Relaxed structures: P4/mmm MnPt(001) on F-43m GaAs(100)

2 cells of MnPt(001) on 2 of GaAs(100), with [100] along [001]; the film is strained by +0.0% and +0.0% in the plane and +0.0% along its normal. The learned potential PET-MAD placed the film on the substrate, for up to three pairs of terminations. DFT then relaxed up to 6 Å on each side of the interface, with the rest of the substrate held and the rest of the film rigid, and the same atoms of each slab alone.

The interface (16 As, 16 Ga, 16 Mn and 16 Pt atoms), relaxed in r2SCAN+rVV10:
64
Lattice="3.9949 3.9949 0 -3.9949 3.9949 0 0 0 48" pbc="T T F"
Ga -3.994 3.994 6.671
As -0.006 2.286 6.766
As -0.003 5.702 6.766
Ga 1.994 1.995 8.274
Ga 1.993 5.991 8.273
As -2 3.992 9.721
As 1.999 3.991 9.72
Ga 0 0 11.129
Ga 0 3.995 11.129
As 0 1.998 12.541
As 0 5.992 12.541
Ga -1.998 1.998 13.954
Ga 1.998 1.998 13.954
As -1.998 3.995 15.366
As 1.997 3.995 15.366
Ga 0 0 16.779
Ga 0 3.995 16.779
As 0 1.998 18.191
As 0 5.992 18.191
Ga -1.998 1.998 19.603
Ga 1.998 1.998 19.603
As -1.998 3.995 21.016
As 1.997 3.995 21.016
Ga 0 0.008 22.422
Ga 0 3.987 22.422
As -0.001 1.998 23.841
As -0.001 5.992 23.843
Ga -1.961 5.992 25.299
Ga 1.959 5.992 25.3
As -2.002 3.995 26.924
As 1.993 3.994 26.924
Ga -0.004 1.996 27.117
Mn -0.006 4.032 28.77
Mn -0.006 7.95 28.769
Mn -1.968 5.991 28.903
Mn 1.956 5.991 28.902
Pt -0.007 1.996 30.608
Pt -0.006 5.991 30.621
Pt -2.004 3.993 30.674
Pt 1.991 3.994 30.674
Mn 1.99 1.996 32.496
Mn -0.006 3.993 32.485
Mn 3.989 3.994 32.485
Mn 1.992 5.991 32.496
Pt -0.006 1.996 34.299
Pt -2.004 3.994 34.299
Pt 1.991 3.994 34.299
Pt -0.007 5.991 34.299
Mn 1.991 1.996 36.124
Mn -0.007 3.994 36.124
Mn 3.989 3.994 36.124
Mn 1.991 5.991 36.124
Pt -0.006 1.996 37.948
Pt -2.004 3.994 37.948
Pt 1.991 3.994 37.948
Pt -0.007 5.991 37.948
Mn 1.991 1.996 39.773
Mn -0.007 3.994 39.773
Mn 3.989 3.994 39.773
Mn 1.991 5.991 39.773
Pt -0.006 1.996 41.598
Pt -2.004 3.994 41.598
Pt 1.991 3.994 41.598
Pt -0.007 5.991 41.598

The strained slab of P4/mmm MnPt(001) alone (16 Mn and 16 Pt atoms), relaxed in r2SCAN+rVV10:
32
Lattice="3.9949 3.9949 0 -3.9949 3.9949 0 0 0 25.92" pbc="T T F"
Mn 1.99 1.995 6.608
Mn -0.007 3.993 6.608
Mn 3.988 3.993 6.608
Mn 1.991 5.99 6.608
Pt -0.007 1.996 8.376
Pt -2.005 3.993 8.376
Pt 1.99 3.993 8.376
Pt -0.007 5.99 8.376
Mn 1.99 1.996 10.234
Mn -0.007 3.993 10.234
Mn 3.988 3.993 10.234
Mn 1.99 5.99 10.234
Pt -0.007 1.996 12.047
Pt -2.005 3.993 12.047
Pt 1.99 3.993 12.047
Pt -0.007 5.991 12.047
Mn 1.99 1.996 13.873
Mn -0.007 3.993 13.873
Mn 3.988 3.993 13.873
Mn 1.99 5.991 13.873
Pt -0.007 1.996 15.697
Pt -2.005 3.993 15.697
Pt 1.99 3.993 15.697
Pt -0.007 5.991 15.697
Mn 1.99 1.996 17.522
Mn -0.007 3.993 17.522
Mn 3.988 3.993 17.522
Mn 1.99 5.991 17.522
Pt -0.007 1.996 19.347
Pt -2.005 3.993 19.347
Pt 1.99 3.993 19.347
Pt -0.007 5.991 19.347

The interface (16 As, 16 Ga, 16 Mn and 16 Pt atoms), relaxed in r2SCAN+rVV10:
64
Lattice="3.9949 3.9949 0 -3.9949 3.9949 0 0 0 50.4" pbc="T T F"
As 0.002 5.972 6.97
Ga -1.498 5.989 8.755
Ga 1.494 5.989 8.762
As -1.999 3.994 10.082
As 1.998 3.991 10.083
Ga 0 0.022 11.515
Ga -0.001 3.974 11.514
As 0 1.998 12.93
As 0 5.992 12.93
Ga -1.998 1.998 14.342
Ga 1.998 1.998 14.342
As -1.998 3.995 15.755
As 1.997 3.995 15.755
Ga 0 0 17.167
Ga 0 3.995 17.167
As 0 1.998 18.579
As 0 5.992 18.579
Ga -1.998 1.998 19.992
Ga 1.998 1.998 19.992
As -1.998 3.995 21.404
As 1.997 3.995 21.404
Ga 0 0 22.817
Ga 0 3.995 22.817
As 0.019 1.997 24.188
As -0.016 5.993 24.257
Ga -1.941 1.998 25.596
Ga 1.939 1.998 25.677
As -2.038 3.948 27.052
As 1.958 4.043 27.052
Ga -0.071 4.461 28.486
Ga -0.071 7.526 28.486
As 0.444 1.998 29.362
Mn -1.302 5.994 30.638
Mn -1.57 1.999 30.97
Mn 0.469 3.92 30.997
Mn -3.526 4.073 30.997
Pt -1.533 4.029 32.706
Pt 2.462 3.963 32.706
Pt 0.458 5.994 32.676
Pt 0.47 1.999 32.809
Mn -1.541 1.999 34.545
Mn -3.53 3.978 34.565
Mn 0.466 4.015 34.565
Mn -1.52 5.994 34.577
Pt 0.464 1.999 36.375
Pt -1.533 3.996 36.375
Pt 2.462 3.996 36.375
Pt 0.464 5.994 36.375
Mn -1.533 1.999 38.2
Mn -3.531 3.996 38.2
Mn 0.464 3.996 38.2
Mn -1.533 5.994 38.2
Pt 0.464 1.999 40.025
Pt -1.533 3.996 40.025
Pt 2.462 3.996 40.025
Pt 0.464 5.994 40.025
Mn -1.533 1.999 41.85
Mn -3.531 3.996 41.85
Mn 0.464 3.996 41.85
Mn -1.533 5.994 41.85
Pt 0.464 1.999 43.675
Pt -1.533 3.996 43.675
Pt 2.462 3.996 43.675
Pt 0.464 5.994 43.675
